Relaxed point defects in YZnAsO (R-3m)

Each is one defect in a periodic cell, named by the atoms that it adds and removes. Nearby atoms may have rearranged, and its site needn't be the most stable one. Unless it was free, the lattice is the bulk crystal's, which may come from another functional.

One interstitial H atom (As14HO14Y14Zn14, charge +1), loosely relaxed in r2SCAN:
57
Lattice="-9.8728 -3.42 0 -7.8982 6.8401 0 -1.9746 -1.14 -10.2991" pbc="T T T"
O -9.892 -3.425 -9.453
O -7.891 -0.007 -9.451
O -3.948 -0.038 -9.49
O -13.795 3.446 -9.485
O -9.915 3.439 -9.491
O -15.795 0.004 -9.432
O -11.847 0.019 -9.449
Y -11.84 -2.29 -8.896
Y -7.905 -2.272 -8.891
Y -17.774 1.142 -8.892
Y -13.816 1.138 -8.891
Y -9.883 1.133 -8.891
Y -5.928 1.131 -8.888
Y -11.852 4.555 -8.878
As -13.807 -1.151 -6.875
As -9.872 -1.149 -6.875
As -5.919 -1.144 -6.876
As -15.795 2.28 -6.873
As -11.838 2.287 -6.876
As -7.898 2.279 -6.88
As -9.876 5.693 -6.893
Zn -9.873 -3.416 -6.029
Zn -11.834 0.014 -6.042
Zn -7.896 0 -6.033
Zn -3.951 -0.001 -6.025
Zn -13.816 3.423 -6.039
Zn -9.862 3.424 -6.027
Zn -5.906 3.417 -6.048
Zn -13.792 -1.158 -4.259
Zn -9.869 -1.149 -4.259
Zn -5.931 -1.143 -4.263
Zn -15.836 2.258 -4.26
Zn -11.855 2.308 -4.267
Zn -7.911 2.274 -4.263
Zn -9.887 5.694 -4.342
As -9.902 -3.425 -3.387
As -11.835 0.036 -3.427
As -7.901 0.004 -3.413
As -3.942 -0.013 -3.389
As -13.862 3.413 -3.422
As -9.873 3.444 -3.388
As -5.905 3.393 -3.429
H -9.871 5.689 -1.936
Y -7.931 -2.274 -1.381
Y -13.817 1.139 -1.372
Y -5.91 1.114 -1.38
Y -9.854 1.171 -1.38
Y -1.977 1.319 -1.403
Y -12.005 4.473 -1.402
Y -7.737 4.473 -1.401
O -9.881 5.701 -0.957
O -5.961 -1.176 -0.826
O -9.882 -1.091 -0.83
O -15.769 2.255 -0.826
O -11.869 2.266 -0.826
O -7.85 2.263 -0.828
O -3.946 2.305 -0.824

One interstitial H atom (As14HO14Y14Zn14, atomic moments summing to 0.6 μB), loosely relaxed in r2SCAN:
57
Lattice="-9.8728 -3.42 0 -7.8982 6.8401 0 -1.9746 -1.14 -10.2991" pbc="T T T"
O -3.955 -0.089 -9.478
O -9.914 3.433 -9.483
O -13.799 3.466 -9.473
O -9.875 -3.44 -9.438
O -15.84 0.042 -9.419
O -7.909 -0.039 -9.435
O -11.797 0.052 -9.432
Y -11.881 -2.256 -8.921
Y -7.908 -2.29 -8.896
Y -17.776 1.145 -8.908
Y -13.819 1.079 -8.915
Y -9.857 1.132 -8.905
Y -5.9 1.155 -8.918
Y -11.858 4.548 -8.898
As -13.812 -1.155 -6.873
As -9.877 -1.158 -6.872
As -5.917 -1.138 -6.874
As -15.788 2.276 -6.869
As -11.843 2.284 -6.882
As -7.888 2.27 -6.889
As -9.878 5.693 -6.897
Zn -9.87 -3.427 -6.03
Zn -11.834 0.013 -6.047
Zn -7.9 -0.003 -6.032
Zn -3.947 -0.005 -6.018
Zn -13.817 3.428 -6.035
Zn -9.854 3.412 -6.03
Zn -5.912 3.419 -6.041
Zn -13.8 -1.16 -4.258
Zn -9.873 -1.161 -4.264
Zn -5.928 -1.138 -4.258
Zn -15.838 2.271 -4.257
Zn -11.858 2.316 -4.276
Zn -7.909 2.263 -4.265
Zn -9.885 5.678 -4.343
As -11.84 0.046 -3.453
As -9.923 -3.427 -3.379
As -7.911 -0.004 -3.416
As -3.927 -0.005 -3.386
As -13.855 3.412 -3.422
As -9.87 3.429 -3.405
As -5.905 3.402 -3.442
H -9.844 5.817 -1.914
Y -7.909 -2.299 -1.368
Y -11.851 -1.971 -1.364
Y -9.918 1.134 -1.353
Y -5.939 1.11 -1.366
Y -11.987 4.502 -1.392
Y -7.744 4.462 -1.395
Y -13.766 1.112 -1.345
O -9.871 5.624 -0.958
O -5.957 -1.175 -0.832
O -9.779 -1.137 -0.842
O -15.783 2.25 -0.838
O -11.862 2.346 -0.838
O -7.851 2.265 -0.836
O -4.052 2.268 -0.842

One interstitial H atom (As32HO32Y32Zn32, charge -1), relaxed in r2SCAN:
129
Lattice="7.8982 -4.5601 -10.2991 0 9.1201 -10.2991 7.8982 4.5601 10.2991" pbc="T T T"
As 7.897 4.559 -17.161
Zn 7.908 2.275 -16.328
Zn 5.927 5.7 -16.317
Zn 9.884 5.697 -16.326
Zn 7.899 4.559 -14.542
As 7.894 2.284 -13.703
As 5.923 5.705 -13.699
As 9.869 5.708 -13.702
Y 7.897 -0.009 -11.679
Y 9.885 3.409 -11.661
Y 3.976 6.821 -11.65
Y 7.873 6.82 -11.651
Y 11.851 6.839 -11.679
Y 5.925 3.445 -11.65
O 5.925 1.093 -11.151
O 3.899 4.531 -11.157
O 7.95 4.53 -11.158
O 1.934 8.004 -11.151
O 5.925 8.039 -11.158
O 9.916 8.004 -11.151
O 7.891 -2.285 -11.135
O 9.872 1.13 -11.131
O 11.857 4.566 -11.132
O 13.823 7.99 -11.135
H 5.925 5.703 -9.914
O 7.908 -0.015 -9.452
O 11.865 6.839 -9.452
O 5.923 3.272 -9.444
O 9.887 3.412 -9.448
O 3.82 6.916 -9.445
O 8.028 6.915 -9.445
Y 4.065 4.632 -8.954
Y 7.783 4.632 -8.955
Y 5.924 7.851 -8.955
Y 7.9 -2.274 -8.908
Y 5.924 1.099 -8.916
Y 9.871 1.157 -8.91
Y 11.836 4.561 -8.91
Y 1.936 8.007 -8.916
Y 9.912 8.007 -8.917
Y 13.822 7.983 -8.908
As 5.925 -1.151 -6.862
As 9.875 -1.145 -6.873
As 3.953 2.285 -6.881
As 7.9 2.284 -6.88
As 11.853 2.274 -6.877
As 1.984 5.692 -6.881
As 9.866 5.691 -6.881
As 13.825 5.697 -6.873
As 3.958 9.113 -6.879
As 7.894 9.112 -6.88
As 11.855 9.12 -6.862
As 5.926 5.696 -6.821
Zn 3.951 0.01 -6.028
Zn 7.901 0.009 -6.028
Zn 11.849 -0.001 -6.033
Zn 1.979 3.422 -6.04
Zn 5.926 3.405 -6.023
Zn 9.874 3.42 -6.041
Zn 13.825 3.422 -6.033
Zn 3.938 6.848 -6.023
Zn 7.914 6.848 -6.022
Zn 11.841 6.835 -6.028
Zn 5.926 10.258 -6.042
Zn 9.866 10.257 -6.028
Zn 9.869 -1.141 -4.252
Zn 3.947 2.277 -4.26
Zn 7.897 2.277 -4.261
Zn 11.845 2.281 -4.26
Zn 1.971 5.702 -4.262
Zn 9.875 5.702 -4.262
Zn 13.821 5.704 -4.252
Zn 3.945 9.122 -4.261
Zn 7.899 9.122 -4.261
Zn 5.923 -1.138 -4.243
Zn 5.922 5.7 -4.235
Zn 11.845 9.12 -4.242
As 3.947 0.001 -3.404
As 7.898 0.002 -3.402
As 11.849 0.004 -3.419
As 1.973 3.425 -3.412
As 5.922 3.42 -3.401
As 9.87 3.425 -3.412
As 13.821 3.422 -3.418
As 3.944 6.847 -3.399
As 7.9 6.845 -3.401
As 11.849 6.845 -3.402
As 5.921 10.264 -3.412
As 9.873 10.268 -3.404
Y 1.97 1.135 -1.38
Y 5.925 1.148 -1.361
Y 9.879 1.135 -1.38
Y 13.823 1.135 -1.376
Y 3.947 4.554 -1.372
Y 7.902 4.554 -1.373
Y 11.851 4.551 -1.38
Y 5.924 7.979 -1.373
Y 9.864 7.97 -1.36
Y 7.897 11.4 -1.38
O 3.941 2.285 -0.832
O 7.909 2.285 -0.832
O 11.857 2.276 -0.836
O 5.925 5.701 -0.833
O 9.875 5.69 -0.832
O 7.891 9.126 -0.832
O 1.967 1.156 0.847
O 9.881 1.156 0.847
O 11.838 4.546 0.847
O 3.953 4.563 0.849
O 7.894 4.563 0.849
O 5.923 7.976 0.849
O 7.881 11.4 0.847
O 13.822 1.14 0.851
O 5.924 1.156 0.852
O 9.858 7.972 0.852
Y 3.958 2.277 1.389
Y 7.889 2.277 1.389
Y 11.846 2.286 1.391
Y 5.924 5.705 1.39
Y 9.875 5.717 1.39
Y 7.909 9.122 1.389
As 5.926 3.418 3.421
As 9.878 3.415 3.426
As 7.9 6.837 3.421
Zn 7.902 4.56 4.265
Zn 5.923 3.418 6.037
Zn 9.873 3.42 6.047
Zn 7.899 6.842 6.037
As 7.894 4.567 6.882
